Relaxed structures from a DFT study of the reaction SiH3* + H* → SiH2* + H2(g) (elimination from an adsorbed fragment; the group's H leaves with the other site's H, and its Si atom bonds to that site) at an atom of a step's edge and a top atom bonded to it (Si-SiH3 and C-H) on otherwise H-covered 4H-SiC(000-1) with bilayer steps

They can include metastable forms and reference structures, such as a clean host or a free molecule. Learned potentials proposed many of the starting structures, and made any amorphous part.

A slab (C80H74Si81), relaxed in r2SCAN+rVV10 with the first 96 atoms held:
235
Lattice="12.2996 0 0 0 21.3035 0 0 0 22.5" pbc="T T F"
H 0 0 6
H 3.075 0 6
H 6.15 0 6
H 9.225 0 6
H 1.537 2.663 6
H 4.612 2.663 6
H 7.687 2.663 6
H 10.762 2.663 6
H 0 5.326 6
H 3.075 5.326 6
H 6.15 5.326 6
H 9.225 5.326 6
H 1.537 7.989 6
H 4.612 7.989 6
H 7.687 7.989 6
H 10.762 7.989 6
H 0 10.652 6
H 3.075 10.652 6
H 6.15 10.652 6
H 9.225 10.652 6
H 1.537 13.315 6
H 4.612 13.315 6
H 7.687 13.315 6
H 10.762 13.315 6
H 0 15.978 6
H 3.075 15.978 6
H 6.15 15.978 6
H 9.225 15.978 6
H 1.537 18.641 6
H 4.612 18.641 6
H 7.687 18.641 6
H 10.762 18.641 6
Si 0 0 7.49
Si 3.075 0 7.49
Si 6.15 0 7.49
Si 9.225 0 7.49
Si 1.537 2.663 7.49
Si 4.612 2.663 7.49
Si 7.687 2.663 7.49
Si 10.762 2.663 7.49
Si 0 5.326 7.49
Si 3.075 5.326 7.49
Si 6.15 5.326 7.49
Si 9.225 5.326 7.49
Si 1.537 7.989 7.49
Si 4.612 7.989 7.49
Si 7.687 7.989 7.49
Si 10.762 7.989 7.49
Si 0 10.652 7.49
Si 3.075 10.652 7.49
Si 6.15 10.652 7.49
Si 9.225 10.652 7.49
Si 1.537 13.315 7.49
Si 4.612 13.315 7.49
Si 7.687 13.315 7.49
Si 10.762 13.315 7.49
Si 0 15.978 7.49
Si 3.075 15.978 7.49
Si 6.15 15.978 7.49
Si 9.225 15.978 7.49
Si 1.537 18.641 7.49
Si 4.612 18.641 7.49
Si 7.687 18.641 7.49
Si 10.762 18.641 7.49
C 0 1.775 8.117
C 3.075 1.775 8.117
C 6.15 1.775 8.117
C 9.225 1.775 8.117
C 1.537 4.438 8.117
C 4.612 4.438 8.117
C 7.687 4.438 8.117
C 10.762 4.438 8.117
C 0 7.101 8.117
C 3.075 7.101 8.117
C 6.15 7.101 8.117
C 9.225 7.101 8.117
C 1.537 9.764 8.117
C 4.612 9.764 8.117
C 7.687 9.764 8.117
C 10.762 9.764 8.117
C 0 12.427 8.117
C 3.075 12.427 8.117
C 6.15 12.427 8.117
C 9.225 12.427 8.117
C 1.537 15.09 8.117
C 4.612 15.09 8.117
C 7.687 15.09 8.117
C 10.762 15.09 8.117
C 0 17.753 8.117
C 3.075 17.753 8.117
C 6.15 17.753 8.117
C 9.225 17.753 8.117
C 1.537 20.416 8.117
C 4.612 20.416 8.117
C 7.687 20.416 8.117
C 10.762 20.416 8.117
Si 0 1.779 10.002
Si 3.075 1.779 10.003
Si 6.15 1.78 10.003
Si 9.225 1.779 10.002
Si 1.537 4.441 9.999
Si 4.611 4.439 9.997
Si 7.688 4.439 9.997
Si 10.762 4.441 9.999
Si 0 7.104 10
Si 3.073 7.104 9.997
Si 6.15 7.099 10
Si 9.227 7.104 9.997
Si 1.537 9.762 9.999
Si 4.613 9.757 10.005
Si 7.686 9.757 10.006
Si 10.763 9.762 9.999
Si 0 12.424 9.998
Si 3.075 12.422 9.999
Si 6.15 12.422 9.998
Si 9.224 12.422 9.999
Si 1.538 15.09 10.008
Si 4.613 15.089 10.008
Si 7.687 15.089 10.008
Si 10.762 15.09 10.008
Si 0 17.747 10.014
Si 3.075 17.747 10.014
Si 6.15 17.747 10.014
Si 9.225 17.747 10.014
Si 1.538 20.422 9.986
Si 4.613 20.423 9.986
Si 7.687 20.423 9.986
Si 10.762 20.423 9.986
C 1.537 0.889 10.591
C 4.612 0.889 10.591
C 7.687 0.889 10.591
C 10.762 0.889 10.591
C 0 3.555 10.591
C 3.074 3.554 10.592
C 6.15 3.556 10.592
C 9.225 3.554 10.591
C 1.537 6.216 10.583
C 4.609 6.215 10.575
C 7.691 6.215 10.575
C 10.762 6.216 10.583
C 0 8.875 10.632
C 3.073 8.875 10.631
C 9.226 8.875 10.631
C 1.537 11.534 10.63
C 4.613 11.532 10.63
C 7.686 11.532 10.63
C 10.762 11.534 10.63
C 0 14.196 10.628
C 3.075 14.195 10.629
C 6.15 14.195 10.629
C 9.224 14.195 10.628
C 0 19.537 10.567
C 3.075 19.537 10.567
C 6.15 19.537 10.567
C 9.225 19.537 10.567
C 6.15 8.86 10.653
C 1.537 16.867 10.663
C 4.613 16.867 10.664
C 7.687 16.867 10.664
C 10.762 16.867 10.663
H 1.537 0.883 11.692
H 4.612 0.883 11.692
H 7.687 0.884 11.692
H 10.762 0.884 11.692
H 0 3.558 11.693
H 3.077 3.559 11.693
H 6.15 3.561 11.693
H 9.223 3.559 11.693
H 1.539 6.201 11.682
H 4.588 6.192 11.672
H 7.712 6.192 11.673
H 10.761 6.201 11.682
H 0 19.584 11.661
H 3.075 19.585 11.661
H 6.15 19.585 11.661
H 9.225 19.585 11.661
Si 0 8.873 12.513
Si 3.067 8.876 12.51
Si 6.15 8.853 12.548
Si 9.233 8.876 12.51
Si 1.536 11.522 12.52
Si 4.612 11.521 12.519
Si 7.688 11.521 12.519
Si 10.763 11.522 12.52
Si 0 14.178 12.516
Si 3.075 14.177 12.517
Si 6.15 14.176 12.517
Si 9.225 14.177 12.517
Si 1.537 16.846 12.564
Si 4.613 16.845 12.564
Si 7.687 16.845 12.565
Si 10.762 16.846 12.564
H -0.001 7.472 13.04
H 3.057 7.475 13.032
H 9.244 7.476 13.032
C 1.534 9.744 13.121
C 4.603 9.744 13.126
C 7.696 9.743 13.126
C 10.765 9.744 13.12
C 0 12.404 13.116
C 3.075 12.402 13.116
C 6.15 12.4 13.117
C 9.225 12.402 13.116
C 1.538 15.054 13.115
C 4.613 15.052 13.115
C 7.687 15.052 13.115
C 10.762 15.054 13.114
C 0 17.604 13.312
C 3.075 17.603 13.313
C 6.15 17.603 13.313
C 9.224 17.604 13.313
H 0 18.695 13.299
H 3.076 18.694 13.3
H 6.149 18.694 13.299
H 9.223 18.694 13.3
H 4.966 5.989 13.794
H 7.349 6.009 13.817
Si 6.149 6.885 13.887
H 1.537 9.743 14.22
H 10.763 9.743 14.219
H 4.586 9.753 14.225
H 7.713 9.753 14.225
H 0 12.41 14.217
H 3.075 12.409 14.217
H 6.15 12.406 14.218
H 9.224 12.409 14.217
H 1.537 15.041 14.215
H 4.612 15.04 14.216
H 7.688 15.04 14.216
H 10.762 15.041 14.215
H 0 17.305 14.369
H 3.075 17.303 14.369
H 6.149 17.304 14.37
H 9.225 17.304 14.37
H 6.131 7.462 15.266

A slab (C80H72Si81), relaxed in r2SCAN+rVV10 with the first 96 atoms held:
233
Lattice="12.2996 0 0 0 21.3035 0 0 0 22.5" pbc="T T F"
H 0 0 6
H 3.075 0 6
H 6.15 0 6
H 9.225 0 6
H 1.537 2.663 6
H 4.612 2.663 6
H 7.687 2.663 6
H 10.762 2.663 6
H 0 5.326 6
H 3.075 5.326 6
H 6.15 5.326 6
H 9.225 5.326 6
H 1.537 7.989 6
H 4.612 7.989 6
H 7.687 7.989 6
H 10.762 7.989 6
H 0 10.652 6
H 3.075 10.652 6
H 6.15 10.652 6
H 9.225 10.652 6
H 1.537 13.315 6
H 4.612 13.315 6
H 7.687 13.315 6
H 10.762 13.315 6
H 0 15.978 6
H 3.075 15.978 6
H 6.15 15.978 6
H 9.225 15.978 6
H 1.537 18.641 6
H 4.612 18.641 6
H 7.687 18.641 6
H 10.762 18.641 6
Si 0 0 7.49
Si 3.075 0 7.49
Si 6.15 0 7.49
Si 9.225 0 7.49
Si 1.537 2.663 7.49
Si 4.612 2.663 7.49
Si 7.687 2.663 7.49
Si 10.762 2.663 7.49
Si 0 5.326 7.49
Si 3.075 5.326 7.49
Si 6.15 5.326 7.49
Si 9.225 5.326 7.49
Si 1.537 7.989 7.49
Si 4.612 7.989 7.49
Si 7.687 7.989 7.49
Si 10.762 7.989 7.49
Si 0 10.652 7.49
Si 3.075 10.652 7.49
Si 6.15 10.652 7.49
Si 9.225 10.652 7.49
Si 1.537 13.315 7.49
Si 4.612 13.315 7.49
Si 7.687 13.315 7.49
Si 10.762 13.315 7.49
Si 0 15.978 7.49
Si 3.075 15.978 7.49
Si 6.15 15.978 7.49
Si 9.225 15.978 7.49
Si 1.537 18.641 7.49
Si 4.612 18.641 7.49
Si 7.687 18.641 7.49
Si 10.762 18.641 7.49
C 0 1.775 8.117
C 3.075 1.775 8.117
C 6.15 1.775 8.117
C 9.225 1.775 8.117
C 1.537 4.438 8.117
C 4.612 4.438 8.117
C 7.687 4.438 8.117
C 10.762 4.438 8.117
C 0 7.101 8.117
C 3.075 7.101 8.117
C 6.15 7.101 8.117
C 9.225 7.101 8.117
C 1.537 9.764 8.117
C 4.612 9.764 8.117
C 7.687 9.764 8.117
C 10.762 9.764 8.117
C 0 12.427 8.117
C 3.075 12.427 8.117
C 6.15 12.427 8.117
C 9.225 12.427 8.117
C 1.537 15.09 8.117
C 4.612 15.09 8.117
C 7.687 15.09 8.117
C 10.762 15.09 8.117
C 0 17.753 8.117
C 3.075 17.753 8.117
C 6.15 17.753 8.117
C 9.225 17.753 8.117
C 1.537 20.416 8.117
C 4.612 20.416 8.117
C 7.687 20.416 8.117
C 10.762 20.416 8.117
Si 0 1.779 10.002
Si 3.075 1.779 10.002
Si 6.15 1.778 10.002
Si 9.226 1.778 10.002
Si 1.538 4.442 9.998
Si 4.611 4.439 9.999
Si 7.689 4.436 9.999
Si 10.763 4.441 9.999
Si 0.001 7.105 10
Si 3.074 7.105 9.998
Si 6.153 7.085 9.993
Si 9.227 7.102 10
Si 1.533 9.768 9.993
Si 4.61 9.763 10.006
Si 7.697 9.759 10
Si 10.766 9.764 9.998
Si 0 12.426 9.999
Si 3.079 12.42 10.007
Si 6.143 12.42 10.006
Si 9.225 12.425 9.997
Si 1.538 15.09 10.008
Si 4.612 15.09 10.009
Si 7.686 15.089 10.009
Si 10.762 15.092 10.008
Si 0 17.748 10.013
Si 3.075 17.748 10.013
Si 6.149 17.747 10.014
Si 9.224 17.748 10.013
Si 1.537 20.422 9.986
Si 4.612 20.422 9.986
Si 7.687 20.422 9.986
Si 10.762 20.422 9.986
C 1.537 0.889 10.59
C 4.612 0.889 10.591
C 7.687 0.889 10.59
C 10.763 0.889 10.59
C 0.001 3.555 10.591
C 3.074 3.554 10.591
C 6.15 3.554 10.592
C 9.227 3.553 10.591
C 1.538 6.217 10.582
C 4.612 6.214 10.583
C 7.69 6.211 10.585
C 10.764 6.216 10.583
C 6.156 8.843 10.627
C 0.001 8.876 10.63
C 3.068 8.882 10.606
C 9.231 8.873 10.627
C 1.536 11.537 10.631
C 7.686 11.535 10.625
C 10.762 11.536 10.629
C -0.001 14.198 10.628
C 3.075 14.196 10.63
C 6.148 14.195 10.631
C 9.224 14.197 10.628
C 0 19.538 10.566
C 3.075 19.538 10.567
C 6.15 19.538 10.567
C 9.225 19.538 10.567
C 4.613 11.526 10.665
C 1.537 16.869 10.663
C 4.612 16.868 10.663
C 7.686 16.868 10.663
C 10.762 16.869 10.663
H 1.537 0.883 11.692
H 4.612 0.883 11.692
H 7.687 0.883 11.692
H 10.763 0.883 11.692
H 0.001 3.558 11.692
H 3.074 3.558 11.693
H 6.15 3.557 11.693
H 9.226 3.556 11.693
H 1.538 6.201 11.682
H 4.621 6.204 11.683
H 7.683 6.199 11.686
H 10.763 6.2 11.683
H 0 19.585 11.66
H 3.075 19.585 11.66
H 6.15 19.584 11.661
H 9.225 19.584 11.661
Si 0.004 8.877 12.511
Si 3.071 8.895 12.471
Si 6.162 8.924 12.496
Si 9.233 8.88 12.504
Si 1.536 11.529 12.523
Si 7.694 11.543 12.511
Si 10.763 11.527 12.519
Si -0.001 14.183 12.517
Si 3.071 14.185 12.519
Si 6.146 14.178 12.521
Si 9.227 14.187 12.516
Si 4.601 11.515 12.588
Si 4.612 16.85 12.564
Si 7.685 16.848 12.564
Si 1.536 16.854 12.563
Si 10.762 16.854 12.563
H 3.074 7.476 12.939
H 0.004 7.476 13.039
H 9.213 7.483 13.041
C 1.542 9.746 13.112
C 10.767 9.745 13.118
C 7.712 9.775 13.097
C 3.062 12.42 13.132
C 6.154 12.404 13.133
C 9.23 12.416 13.114
C 12.298 12.408 13.117
C 1.534 15.063 13.114
C 4.611 15.059 13.116
C 7.685 15.056 13.115
C 10.763 15.063 13.114
C 4.591 9.745 13.15
C -0.001 17.614 13.311
C 3.074 17.609 13.312
C 6.149 17.608 13.313
C 9.223 17.608 13.312
H 3.077 18.7 13.303
H 6.15 18.699 13.302
H 9.219 18.698 13.303
H 12.298 18.705 13.302
H 1.567 9.735 14.211
H 10.763 9.743 14.218
H 7.724 9.767 14.193
H 3.038 12.434 14.232
H 6.188 12.422 14.233
H 9.222 12.418 14.214
H 12.297 12.415 14.217
H 1.535 15.049 14.215
H 4.609 15.046 14.217
H 7.688 15.044 14.216
H 10.762 15.049 14.215
H -0.001 17.312 14.367
H 3.073 17.306 14.368
H 6.149 17.306 14.369
H 9.224 17.305 14.368
Si 5.148 8.514 14.479
H 4.094 7.615 15.005
H 5.922 9.058 15.633
